Relaxed crystal structures

Na2CuAs (Cmcm), relaxed in PBEsol:
{"group": "Cmcm", "cell": {"a": 8.815, "b": 7.094, "c": 5.243}, "sites": [["Na", "8g", 0.1749, 0.3534, 0.25], ["Cu", "4a", 0, 0, 0], ["As", "4c", 0, 0.7308, 0.25]]}

CsAsTe2 (C2/c), relaxed in r2SCAN+rVV10:
{"group": "C2/c", "cell": {"a": 8.088, "b": 12.732, "c": 7.221, "beta": 112.1}, "sites": [["Cs", "4e", 0, 0.6431, 0.25], ["As", "4e", 0, 0.0204, 0.25], ["Te", "8f", 0.2125, 0.8962, 0.1541]]}
